Relaxed structures from a DFT study of the reaction Si-O + NH3 → Si-NH2 + H-O of one molecule with one Si-O bond in amorphous SiO2 with one OH group to six Si (modelled as Si36O75H6)

They can include metastable forms, forms that only their symmetry keeps from distorting, and reference structures, such as a clean host or a free molecule. Many lattices were held, and may come from another functional. Learned potentials proposed many of the starting structures, and made any amorphous part.

A cell of the film with the gas or its products, at a minimum along the reaction's path (9 H, 1 N, 75 O and 36 Si atoms), relaxed in r2SCAN+rVV10:
121
Lattice="12.1212 -0.1404 -0.359 -0.1419 11.7578 -0.3131 -0.3611 -0.3112 11.8695" pbc="T T T"
O 9.266 9.589 -0.255
O 7.917 0.879 -0.089
O 0.409 0.168 0.073
Si 7.475 4.395 0.113
Si 1.866 0.863 0.19
O 10.424 1.522 0.225
O 1.54 2.422 0.392
O 7.838 5.93 0.469
H 3.337 9.943 0.474
O 8.589 3.352 0.631
Si 2.087 3.902 0.599
O 6.036 3.99 0.689
Si 8.939 1.774 0.792
O 3.654 7.178 0.976
H 4.559 10.671 1.242
O 3.527 3.783 1.304
Si 9.684 9.314 1.282
O 2.651 0.278 1.441
O 11.288 9.384 1.383
N 3.733 10.094 1.396
O 1.1 4.812 1.484
O 9.278 7.804 1.695
Si 7.969 6.872 1.796
H 4.026 9.193 1.756
Si 4.99 4.039 1.894
O 6.738 7.953 1.93
O 8.979 10.416 2.226
O 8.875 1.301 2.328
O 0.276 7.179 2.312
Si 2.31 10.965 2.415
Si 3.934 6.721 2.525
O 1.646 9.425 2.486
O 5.004 5.511 2.561
Si 1.046 5.832 2.735
Si 0.203 8.751 2.709
O 5.456 2.912 2.929
O 8.049 5.817 3.018
O 5.764 10.23 3.139
O 2.553 6.247 3.195
Si 6.079 8.645 3.245
O 1.068 -0.014 3.254
Si 9.266 0.077 3.336
O 4.612 7.928 3.375
O 3.303 11.173 3.707
O 10.784 0.214 3.859
H 7.957 6.064 3.945
O 11.725 8.674 3.859
O 0.301 2.429 3.998
O 0.296 5.093 3.952
O 3.319 2.293 4.219
Si 4.825 11.084 4.19
Si 0.206 0.827 4.271
Si 4.933 2.303 4.32
O 5.603 0.829 4.479
O 7.085 8.462 4.483
O 8.303 0.092 4.626
H 7.433 0.522 4.565
Si 0.153 3.78 4.868
H 2.81 2.031 4.997
O 10.803 3.624 5.208
Si 11.144 8.727 5.349
O 9.541 9.045 5.364
O 5.469 3.204 5.542
O 4.864 10.435 5.662
O 0.794 0.583 5.777
Si 8.037 8.611 5.772
O 1.291 3.845 6.024
O 11.372 7.321 6.119
H 5.716 10.283 6.101
O 8.015 7.117 6.378
O -0.142 9.984 6.508
Si 10.389 3.986 6.724
O 8.942 4.704 6.797
O 7.355 9.65 6.846
Si 0.369 11.478 6.797
Si 4.87 3.59 6.984
O 3.399 2.873 7.144
O 4.742 5.191 7.172
O 11.537 4.998 7.306
Si 1.911 3.475 7.461
Si 8.507 6.099 7.523
O 11.446 0.282 7.6
H 5.503 5.659 7.559
Si 11.338 6.58 7.558
O 10.39 2.686 7.671
O 1.726 11.485 7.686
O 5.888 2.993 8.104
O 9.849 6.707 8.217
Si 11.559 1.747 8.266
O 0.912 2.474 8.26
O 2.196 4.712 8.467
O 7.253 5.911 8.516
Si 7.263 9.754 8.476
O 0.323 7.305 8.921
O 5.921 8.988 9.008
O 8.602 9.045 9.047
O 3.607 10.261 8.994
O 7.107 11.298 8.989
Si 2.14 10.918 9.136
H 7.257 5.239 9.227
O 1.058 9.783 9.515
Si 5.638 3.017 9.695
O 11.332 1.581 9.849
Si 2.924 4.69 9.902
Si 4.736 9.6 9.936
O 9.914 11.038 9.925
O 4.192 3.681 9.979
Si 0.431 8.424 10.085
O 5.681 1.506 10.247
O 11.041 8.602 10.219
Si 9.666 9.465 10.202
O 3.415 6.179 10.264
O 6.862 3.91 10.363
Si 6.521 0.182 10.624
O 2.287 0.27 10.643
Si 10.894 0.466 10.938
O 4.058 8.524 10.922
O 5.375 10.782 10.867
O 1.84 4.274 11.016
O 1.485 7.844 11.196
Si 3.034 7.328 11.313

A cell of the film with the gas or its products, at a minimum along the reaction's path (9 H, 1 N, 75 O and 36 Si atoms), relaxed in r2SCAN+rVV10:
121
Lattice="12.1212 -0.1404 -0.359 -0.1419 11.7578 -0.3131 -0.3611 -0.3112 11.8695" pbc="T T T"
O 0.233 11.748 -0.29
O 7.953 0.806 -0.221
O 9.24 9.564 -0.204
Si 1.902 0.479 0.209
Si 7.531 4.287 0.16
O 10.464 1.373 0.266
O 7.867 5.816 0.532
H 4.923 1.417 0.551
O 8.689 3.248 0.587
Si 8.949 1.654 0.733
O 1.804 1.994 0.751
Si 2.147 3.565 0.761
O 6.153 3.779 0.807
O 2.448 11.185 0.924
O 3.479 7.477 1.155
H 5.046 -0.028 1.27
Si 9.698 9.211 1.305
O 3.623 3.702 1.357
O 11.312 9.207 1.376
N 5.068 0.973 1.458
O 1.152 4.493 1.64
H 6.033 1.179 1.716
O 9.273 7.708 1.709
Si 7.951 6.791 1.832
Si 5.056 4.077 1.937
O 6.73 7.876 1.89
O 0.379 6.994 2.23
O 8.766 1.159 2.256
O 5.046 5.65 2.268
O 9.058 10.308 2.296
Si 3.924 6.781 2.543
Si 2.057 10.853 2.472
Si 0.173 8.523 2.719
O 1.583 9.315 2.685
Si 1.121 5.659 2.768
O 5.718 10.168 2.878
O 0.986 0.099 3.136
O 8.019 5.778 3.089
O 5.497 3.233 3.212
O 2.625 6.094 3.219
Si 6.061 8.614 3.17
Si 9.228 0.012 3.322
O 4.653 7.862 3.503
O 3.294 11.076 3.459
O 10.736 0.279 3.839
O 11.629 8.375 3.838
Si 4.823 11.045 3.928
O 0.311 5.097 4.041
H 7.894 6.042 4.009
O 0.32 2.462 4.085
O 5.605 0.782 4.251
Si 0.153 0.868 4.27
O 3.304 2.228 4.252
Si 4.923 2.259 4.339
O 7.112 8.541 4.392
H 7.394 0.473 4.53
O 8.258 0.03 4.604
Si 0.154 3.801 4.975
H 2.826 1.977 5.054
O 10.791 3.601 5.278
Si 11.126 8.573 5.348
O 9.537 8.925 5.407
O 4.849 10.408 5.411
O 0.788 0.482 5.717
O 5.45 2.875 5.724
Si 7.999 8.534 5.725
H 5.681 10.319 5.899
O 1.275 3.892 6.142
O 11.394 7.213 6.181
O 7.922 7 6.256
O -0.135 9.895 6.383
Si 0.346 11.383 6.742
Si 10.314 3.895 6.793
O 8.862 4.604 6.826
O 7.317 9.537 6.823
Si 4.8 3.483 7.048
O 4.635 5.091 7.023
O 3.326 2.79 7.257
O 11.43 4.897 7.441
H 5.351 5.614 7.42
Si 8.403 6.035 7.462
O 11.421 0.183 7.55
Si 1.866 3.442 7.574
Si 11.254 6.492 7.622
O 1.701 11.409 7.633
O 10.312 2.558 7.691
O 5.826 3.04 8.214
O 9.725 6.685 8.16
Si 11.511 1.635 8.261
O 0.841 2.397 8.263
Si 7.174 9.668 8.441
O 7.141 5.881 8.453
O 2.145 4.619 8.653
O 3.532 10.101 8.929
O 7.02 11.235 8.888
O 0.217 7.182 9.023
O 5.842 8.888 8.967
O 8.484 8.977 9.093
Si 2.083 10.783 9.069
H 7.165 5.24 9.188
O 0.926 9.7 9.377
Si 5.6 3.004 9.795
O 11.341 1.463 9.855
Si 4.666 9.501 9.91
O 9.833 10.981 9.896
Si 2.802 4.545 10.128
Si 0.325 8.392 10.092
O 4.185 3.692 10.15
O 10.934 8.56 10.207
Si 9.566 9.416 10.212
O 5.632 1.458 10.262
O 6.86 3.86 10.424
O 2.274 0.092 10.621
Si 6.483 0.114 10.55
O 3.114 6.035 10.639
O 5.342 10.706 10.775
Si 10.882 0.343 10.925
O 3.987 8.453 10.916
O 1.752 3.811 11.113
O 1.358 7.94 11.255
Si 2.883 7.403 11.456

A cell of the film with the gas or its products, at a minimum along the reaction's path (9 H, 1 N, 75 O and 36 Si atoms), relaxed in r2SCAN+rVV10:
121
Lattice="12.1212 -0.1404 -0.359 -0.1419 11.7578 -0.3131 -0.3611 -0.3112 11.8695" pbc="T T T"
O 7.991 0.951 -0.168
O 9.537 9.888 -0.154
O 0.644 0.359 -0.022
O 10.535 1.544 0.097
Si 7.579 4.392 0.122
Si 2.248 4.041 0.485
O 7.925 5.925 0.472
O 8.714 3.363 0.624
Si 9.061 1.778 0.711
O 6.137 3.983 0.691
O 3.745 7.063 0.912
H 3.055 9.641 0.924
H 1.397 9.684 0.949
O 3.045 0.67 1.072
O 3.61 3.796 1.304
Si 9.842 9.381 1.346
O 1.155 4.731 1.447
O 9.38 7.844 1.484
N 2.24 9.901 1.472
O 11.441 9.378 1.643
Si 8.122 6.887 1.772
Si 5.079 4.052 1.889
O 6.872 7.911 1.994
Si 2.429 11.504 2.022
O 9.031 1.254 2.229
O 0.275 7.111 2.279
O 9.054 10.374 2.346
Si 4.012 6.719 2.48
O 5.1 5.518 2.573
Si 1.113 5.791 2.673
O 1.2 0.32 2.942
O 5.536 2.914 2.915
O 8.332 5.863 3.003
O 5.919 10.233 3.009
O 2.617 6.223 3.11
Si -0.016 8.49 3.089
O 3.573 11.407 3.134
Si 6.12 8.642 3.225
H 2.006 9.237 3.176
Si 9.395 0.098 3.316
O 4.636 7.967 3.296
O 10.95 0.19 3.742
O 1.301 9.047 3.834
O 0.371 5.109 3.917
H 8.259 6.112 3.931
O 11.003 8.16 3.904
Si 4.932 11.151 3.925
O 0.356 2.483 4.117
Si 0.337 0.871 4.176
O 3.443 2.275 4.299
Si 5.065 2.318 4.324
O 5.774 0.852 4.462
O 8.509 0.274 4.643
H 7.599 0.611 4.585
O 6.979 8.466 4.585
Si 0.186 3.873 4.906
H 3.008 2.223 5.162
O 10.811 3.805 5.177
O 4.591 10.448 5.335
O 5.594 3.237 5.534
Si 10.886 8.576 5.452
O 0.994 0.382 5.578
O 9.358 9.062 5.711
Si 7.861 8.502 5.927
H 5.27 10.266 5.998
O 1.315 3.992 6.064
O -0.205 9.87 6.238
O 11.221 7.245 6.299
O 7.962 6.947 6.371
Si 0.499 11.271 6.581
Si 10.377 3.918 6.727
Si 4.96 3.671 6.948
O 8.901 4.562 6.911
O 3.473 2.973 7.083
O 4.811 5.27 7.107
O 7.119 9.409 7.064
O 10.497 2.481 7.428
O 1.877 11.111 7.422
O 11.713 0.173 7.479
Si 1.992 3.562 7.458
O 11.468 4.892 7.461
H 5.541 5.729 7.565
Si 8.439 5.982 7.574
Si 11.238 6.471 7.708
Si 11.711 1.657 8.103
O 5.953 3.083 8.091
O 1.046 2.463 8.177
O 9.74 6.591 8.347
O 2.269 4.781 8.484
O 7.158 5.883 8.544
Si 7.232 9.667 8.669
Si 2.234 10.746 8.947
O 0.27 7.188 9.008
O 3.712 10.096 8.992
O 7.062 11.256 9.023
O 8.651 9.073 9.183
H 7.19 5.29 9.323
O 6.003 8.91 9.427
O 1.131 9.68 9.456
O 11.423 1.597 9.683
Si 5.716 3.102 9.681
O 10.145 11.055 9.805
Si 3.092 4.923 9.859
O 4.31 3.856 9.97
O 3.609 6.443 10.102
Si 0.481 8.357 10.094
O 5.706 1.583 10.204
Si 9.799 9.54 10.232
Si 4.752 9.65 10.153
O 2.358 0.278 10.258
O 11.127 8.608 10.28
O 6.971 3.924 10.369
Si 6.516 0.252 10.621
Si 11.054 0.522 10.826
O 5.313 10.956 10.936
O 2.079 4.705 11.093
O 1.521 7.76 11.189
O 3.995 8.733 11.24
Si 3.103 7.38 11.33
Si 1.743 0.748 11.686
O 1.449 2.324 11.73

A cell of the film after the reaction (9 H, 1 N, 75 O and 36 Si atoms), relaxed in r2SCAN+rVV10:
121
Lattice="12.1212 -0.1404 -0.359 -0.1419 11.7578 -0.3131 -0.3611 -0.3112 11.8695" pbc="T T T"
O 7.985 0.952 -0.173
O 9.536 9.894 -0.161
O 1.8 2.617 -0.101
O 0.633 0.339 -0.02
O 10.53 1.537 0.097
Si 7.579 4.394 0.121
Si 2.243 4.034 0.493
O 7.923 5.928 0.469
O 8.714 3.364 0.622
Si 9.056 1.778 0.708
O 6.136 3.984 0.688
O 3.722 7.066 0.91
H 1.513 9.601 0.948
O 3.042 0.628 1.065
H 3.166 9.578 1.076
O 3.611 3.799 1.306
Si 9.845 9.383 1.336
O 1.157 4.738 1.452
O 9.38 7.845 1.468
N 2.302 9.856 1.535
O 11.444 9.376 1.634
Si 8.121 6.894 1.766
Si 5.08 4.06 1.888
O 6.874 7.921 1.989
Si 2.444 11.481 2.034
O 9.024 1.254 2.225
O 0.268 7.111 2.293
O 9.058 10.374 2.339
Si 4.006 6.727 2.476
O 5.1 5.53 2.563
Si 1.113 5.793 2.682
O 1.204 0.29 2.934
O 5.544 2.93 2.919
O 8.333 5.875 3.002
O 5.921 10.245 3.004
O 2.617 6.229 3.118
Si -0.032 8.493 3.095
Si 6.12 8.652 3.218
H 1.989 9.232 3.205
O 3.582 11.431 3.155
Si 9.396 0.097 3.309
O 4.633 7.98 3.283
O 10.953 0.195 3.728
O 0.375 5.106 3.926
H 8.234 6.126 3.927
O 10.97 8.178 3.898
O 1.276 9.045 3.86
Si 4.947 11.165 3.932
O 0.377 2.477 4.082
Si 0.343 0.865 4.16
O 3.451 2.292 4.295
Si 5.073 2.332 4.327
O 5.787 0.868 4.466
O 8.514 0.268 4.639
H 7.609 0.619 4.587
O 6.973 8.472 4.581
Si 0.197 3.853 4.895
H 3.004 2.23 5.151
O 10.822 3.76 5.17
O 4.621 10.458 5.344
Si 10.871 8.592 5.448
O 5.598 3.252 5.538
O 0.991 0.391 5.571
O 9.345 9.073 5.722
Si 7.849 8.508 5.927
H 5.309 10.265 5.995
O 1.324 3.962 6.055
O -0.221 9.888 6.231
O 11.224 7.263 6.29
O 7.953 6.953 6.368
Si 0.49 11.284 6.576
Si 10.383 3.917 6.715
O 8.909 4.57 6.882
Si 4.963 3.675 6.956
O 3.481 2.97 7.092
O 4.814 5.273 7.124
O 7.098 9.414 7.06
O 11.477 4.902 7.428
O 1.867 11.12 7.418
O 11.704 0.189 7.469
O 10.492 2.499 7.455
Si 1.996 3.555 7.458
H 5.548 5.726 7.582
Si 8.442 5.982 7.56
Si 11.242 6.477 7.692
Si 11.71 1.665 8.111
O 5.959 3.08 8.093
O 1.047 2.466 8.186
O 9.743 6.589 8.332
O 2.266 4.782 8.476
O 7.167 5.871 8.538
Si 7.217 9.67 8.665
Si 2.222 10.751 8.943
O 0.272 7.187 9.001
O 3.699 10.099 8.993
O 7.048 11.259 9.02
O 8.637 9.075 9.176
H 7.204 5.276 9.316
O 5.99 8.911 9.424
O 1.117 9.683 9.443
O 11.432 1.591 9.692
Si 5.714 3.105 9.682
O 10.135 11.056 9.793
Si 3.081 4.919 9.857
O 4.31 3.863 9.966
O 3.584 6.443 10.104
Si 0.469 8.361 10.084
O 5.696 1.587 10.207
Si 9.787 9.542 10.221
Si 4.741 9.652 10.152
O 2.342 0.28 10.258
O 11.111 8.606 10.261
O 6.971 3.925 10.369
Si 6.507 0.254 10.62
Si 11.049 0.514 10.827
O 5.305 10.957 10.936
O 2.067 4.68 11.085
O 1.506 7.776 11.19
O 3.991 8.731 11.239
Si 3.087 7.387 11.327
Si 1.732 0.731 11.695

A cell of the film with the gas or its products, at a minimum along the reaction's path (9 H, 1 N, 75 O and 36 Si atoms), relaxed in r2SCAN+rVV10:
121
Lattice="11.6697 0.0801 -0.1627 0.0801 11.7104 -0.3259 -0.1618 -0.3244 12.2447" pbc="T T T"
O 9.613 11.718 -0.375
O 7.932 6.935 -0.149
O 2.083 2.812 -0.045
Si 2.022 4.417 0.033
O 1.583 8.501 0.195
Si 1.749 1.277 0.298
O 0.173 1.082 0.456
Si 5.39 2.613 0.503
O 9.613 2.56 0.596
O 6.981 2.728 0.744
O 4.935 1.071 0.817
Si 10.335 1.111 0.835
Si 8.212 7.071 1.421
O 4.626 3.585 1.537
O 2.262 4.864 1.567
O 2.468 0.82 1.677
O 9.626 6.326 1.753
Si 1.242 8.563 1.777
O 4.333 10.649 1.949
O 8.384 8.59 2.005
O 0.268 9.842 1.998
Si 4.012 0.508 2.054
O 6.96 6.38 2.216
O 0.509 7.166 2.206
O 10.314 0.796 2.421
Si 3.599 4.501 2.399
O 2.611 8.732 2.631
O 5.22 8.315 2.714
O 4.384 5.843 2.757
Si 10.835 6.732 2.772
Si 4.048 9.399 2.944
H 0.12 10.231 2.87
Si 5.636 6.794 3.061
O 4.4 1.338 3.384
Si 8.953 8.841 3.514
O 3.165 3.666 3.7
O 11.116 5.419 3.662
O 10.31 7.971 3.697
O 9.182 10.388 3.876
Si 10.482 1.265 3.953
O 10.914 2.822 3.998
H 6.195 3.345 4.021
Si 3.469 2.236 4.393
H 6.25 1.772 4.508
O 4.111 9.903 4.481
O 2.119 1.397 4.598
O 5.949 6.604 4.642
O 7.883 8.325 4.585
O 11.565 0.29 4.704
Si 10.623 4.265 4.664
O 9.099 1.13 4.806
N 6.478 2.733 4.793
O 6.949 11.56 4.819
H 7.499 2.796 4.852
Si 8.548 11.415 4.974
O 9.041 4.368 5.091
H 6.288 11.313 5.486
Si 7.012 7.415 5.562
Si 1.272 0.556 5.667
O 4.222 2.419 5.763
O 2.126 10.92 5.824
O 11.468 4.421 6.037
Si 3.65 10.345 5.965
O 7.93 6.382 6.375
Si 5.556 3.203 6.474
Si 8.298 4.818 6.502
O 8.97 11.025 6.489
O 4.642 11.533 6.486
O 6.286 8.432 6.56
O 4.681 4.611 6.665
O 0.975 1.514 6.931
O 7.058 3.91 6.864
O 3.839 9.117 7.01
Si 11.036 4.659 7.577
O 5.602 2.104 7.714
O 9.418 4.714 7.686
Si 5.129 8.365 7.684
O 11.222 10.325 7.688
Si 9.943 11.319 7.75
O 10.354 1.153 7.944
Si 4.096 5.407 7.922
O 2.499 5.747 7.855
O 1.209 8.163 7.877
Si 4.867 0.745 8.146
O 4.788 6.852 8.071
Si 0.128 1.773 8.28
O -0.055 5.939 8.334
Si 1.371 6.681 8.532
O -0.072 3.341 8.616
Si 0.757 9.516 8.654
O 2.031 10.514 8.73
O 3.491 0.925 9.005
O 5.722 9.047 9.008
O 5.904 -0.077 9.069
H 8.374 5.614 9.11
O 4.383 4.446 9.192
O 9.226 11.137 9.172
O 0.923 1.178 9.536
O 7.549 5.868 9.551
Si 2.23 0.233 9.746
Si 5.89 10.42 9.824
O 1.596 6.903 10.127
O 0.297 9.153 10.172
O 7.24 10.55 10.713
O 7.992 1.417 10.831
Si 4.509 4.278 10.774
O 4.583 10.481 10.756
Si 8.422 -0.166 10.88
H 0.079 4.25 10.957
Si 7.303 5.435 11.077
Si 0.623 7.831 11.072
O 4.856 2.736 11.229
O 10.872 7.208 11.242
O 5.713 5.206 11.334
O 2.259 0.091 11.355
O 8.128 4.056 11.405
O 3.087 4.69 11.415
H 4.563 11.171 11.436
H 10.952 6.339 11.67
O 0.404 4.621 11.791
Si 8.103 2.557 11.992

A cell of the film with the gas or its products, at a minimum along the reaction's path (9 H, 1 N, 75 O and 36 Si atoms), relaxed in r2SCAN+rVV10:
121
Lattice="11.6697 0.0801 -0.1627 0.0801 11.7104 -0.3259 -0.1618 -0.3244 12.2447" pbc="T T T"
O 9.487 11.674 -0.349
O 7.966 6.885 -0.172
O 1.947 2.799 -0.082
Si 1.921 4.393 0.142
O 1.62 8.543 0.184
Si 1.637 1.256 0.257
O 0.066 1.02 0.368
Si 5.293 2.568 0.422
O 9.546 2.535 0.514
O 6.891 2.636 0.567
O 4.8 1.042 0.73
Si 10.245 1.085 0.809
Si 8.248 7.052 1.402
O 4.596 3.536 1.503
O 2.346 0.801 1.644
O 2.199 4.715 1.699
O 9.658 6.309 1.758
Si 1.275 8.607 1.771
O 4.252 10.623 1.842
Si 3.9 0.48 1.978
O 8.412 8.572 1.982
O 0.319 9.889 2.017
O 0.522 7.209 2.139
O 6.977 6.376 2.178
O 10.296 0.804 2.393
Si 3.637 4.486 2.402
O 4.371 5.894 2.563
Si 10.882 6.76 2.749
O 5.249 8.347 2.657
O 2.627 8.72 2.664
H 0.406 10.473 2.783
H 7.132 1.845 2.896
H 7.569 3.42 2.873
Si 4.065 9.414 2.907
Si 5.625 6.804 2.965
O 4.292 1.241 3.33
N 7.779 2.519 3.299
Si 8.966 8.814 3.503
O 11.251 5.483 3.651
O 10.347 7.984 3.678
O 3.372 3.731 3.794
Si 10.65 1.328 3.874
O 10.97 2.91 3.896
O 9.165 10.351 3.89
H 7.525 2.584 4.281
Si 3.821 2.319 4.428
O 4.184 9.982 4.427
O 0.373 0.459 4.46
O 7.916 8.192 4.546
Si 10.679 4.323 4.6
O 5.857 6.597 4.559
O 7.041 0.109 5.043
O 9.563 0.988 5.025
O 9.094 4.527 4.954
Si 8.661 11.44 4.987
O 2.579 1.747 5.269
O 5.13 2.55 5.319
Si 6.937 7.367 5.491
H 6.322 0.001 5.681
Si 1.42 0.706 5.678
O 2.188 11.004 5.772
Si 3.712 10.453 5.9
O 11.449 4.408 6.03
Si 8.277 4.774 6.339
O 7.713 6.276 6.381
O 7.091 3.712 6.544
O 6.237 8.418 6.468
O 8.855 10.923 6.52
Si 5.537 3.303 6.672
O 4.585 -0.03 6.766
O 4.574 4.598 6.812
O 0.645 1.371 6.917
O 3.863 9.258 6.985
O 9.314 4.649 7.584
Si 10.938 4.596 7.552
Si 5.115 8.427 7.623
O 11.101 10.275 7.714
Si 9.781 11.208 7.813
O 5.339 2.248 7.883
O 2.374 5.744 7.874
O 1.069 8.112 7.891
Si 3.97 5.499 8.008
O 4.656 6.945 8.018
O 10.117 1.069 8.126
Si 4.74 0.785 8.191
O 11.489 5.943 8.214
Si -0.098 1.678 8.308
O 11.429 3.339 8.432
Si 1.224 6.642 8.564
Si 0.641 9.474 8.665
O 1.917 10.465 8.71
O 3.311 0.898 8.946
O 5.789 9.086 8.92
O 5.755 -0.015 9.144
H 8.148 5.729 9.068
O 9.049 10.907 9.21
O 4.277 4.633 9.321
O 0.765 1.111 9.534
O 7.311 5.828 9.543
Si 2.082 0.189 9.718
Si 5.778 10.413 9.828
O 1.486 6.869 10.15
O 0.214 9.135 10.197
O 7.997 1.368 10.716
O 4.41 10.306 10.663
O 7.056 10.596 10.802
Si 8.311 -0.233 10.896
Si 4.397 4.338 10.882
H 11.519 4.277 11.085
Si 7.222 5.402 11.096
Si 0.58 7.841 11.119
O 4.699 2.752 11.181
O 2.187 0.076 11.327
O 8.065 4.016 11.322
H 4.248 10.972 11.344
O 10.837 7.249 11.371
O 5.652 5.18 11.474
O 2.988 4.728 11.563
H 10.925 6.39 11.817
Si 8.05 2.505 11.884
O 0.302 4.651 11.972

A cell of the film with the gas or its products, at a minimum along the reaction's path (9 H, 1 N, 75 O and 36 Si atoms), relaxed in r2SCAN+rVV10:
121
Lattice="11.6697 0.0801 -0.1627 0.0801 11.7104 -0.3259 -0.1618 -0.3244 12.2447" pbc="T T T"
Si 2.05 4.376 -0.15
O 2.115 2.771 -0.057
O 9.512 0.071 0.005
O 7.892 6.976 -0.019
O 1.541 8.739 0.175
Si 1.737 1.241 0.276
O 0.17 1.098 0.516
Si 5.435 2.604 0.497
O 9.648 2.616 0.669
O 4.994 1.062 0.836
O 7.017 2.75 0.766
Si 10.335 1.15 0.904
O 2.313 4.978 1.326
O 4.604 3.586 1.463
O 2.507 0.743 1.605
Si 8.151 6.988 1.564
Si 1.167 8.643 1.746
O 9.582 6.254 1.853
O 4.379 10.612 1.924
Si 4.041 0.468 2.033
O 0.491 7.178 2.029
O 0.153 9.87 2.045
O 8.297 8.461 2.25
Si 3.509 4.455 2.281
O 6.867 6.251 2.272
O 10.299 0.832 2.485
O 5.086 8.201 2.581
O 2.522 8.803 2.626
Si 10.906 6.687 2.71
H 11.619 10.234 2.782
O 4.294 5.703 2.894
Si 4.011 9.363 2.894
Si 5.525 6.723 3.062
O 4.303 1.302 3.4
O 2.827 3.506 3.396
O 11.331 5.346 3.515
O 10.481 7.943 3.67
Si 9.014 8.641 3.706
Si 10.389 1.24 4.043
O 9.064 10.189 4.105
Si 3.151 2.143 4.195
O 10.891 2.778 4.184
O 1.898 1.157 4.369
O 4.135 9.837 4.441
H 6.285 2.153 4.544
H 6.398 3.828 4.485
Si 10.777 4.331 4.641
O 5.814 6.73 4.646
O 11.387 0.18 4.814
O 8.967 1.036 4.789
O 8.227 7.788 4.813
O 6.831 11.501 4.824
O 9.233 4.672 5.037
Si 8.419 11.356 5.039
N 6.171 3.023 5.059
H 6.157 11.308 5.491
Si 1.18 0.411 5.608
Si 6.992 7.207 5.635
O 3.57 2.507 5.696
O 2.069 10.778 5.733
Si 3.617 10.274 5.907
O -0.009 4.501 6.151
H 7.463 2.867 6.323
Si 4.957 3.121 6.252
O 4.506 11.539 6.442
Si 8.528 4.739 6.522
O 7.436 5.92 6.494
O 6.453 8.42 6.548
O 4.713 4.67 6.624
O 8.797 11.044 6.588
O 1.033 1.424 6.866
O 8.016 3.301 7.011
O 3.927 9.069 6.957
O 5.303 2.17 7.523
Si 11.216 4.772 7.537
O 9.648 5.151 7.625
Si 5.265 8.412 7.644
O 11.147 10.279 7.592
Si 9.907 11.327 7.726
O 10.36 1.124 7.795
O 1.229 8.168 7.84
O 2.716 5.865 7.938
Si 4.286 5.476 7.953
Si 4.739 0.771 8.082
O 5.025 6.888 8.077
Si 0.118 1.75 8.163
O 11.571 3.396 8.304
O 0.24 5.864 8.511
Si 1.563 6.765 8.602
Si 0.705 9.524 8.57
O 1.967 10.543 8.622
O 5.801 9.187 8.934
O 5.88 0.063 8.97
O 3.414 0.948 9
O 4.652 4.45 9.138
H 8.432 5.883 9.232
O 9.334 11.227 9.222
O 0.849 1.196 9.483
Si 2.141 0.236 9.699
O 7.564 5.955 9.653
Si 5.914 10.566 9.746
O 0.243 9.201 10.096
O 1.802 7.117 10.169
O 7.244 10.713 10.65
H 0.151 4.167 10.698
Si 4.612 4.226 10.722
O 4.595 10.598 10.662
O 8.083 1.53 10.839
Si 8.474 -0.059 10.891
Si 0.679 7.946 11.042
O 4.95 2.689 11.195
O 3.1 4.569 11.163
Si 7.321 5.49 11.17
O 11.011 7.162 11.163
O 2.158 0.042 11.298
O 5.732 5.187 11.393
H 4.582 11.245 11.384
O 8.18 4.136 11.495
O 0.44 4.538 11.546
H 11.176 6.25 11.463
Si 8.157 2.626 12.046
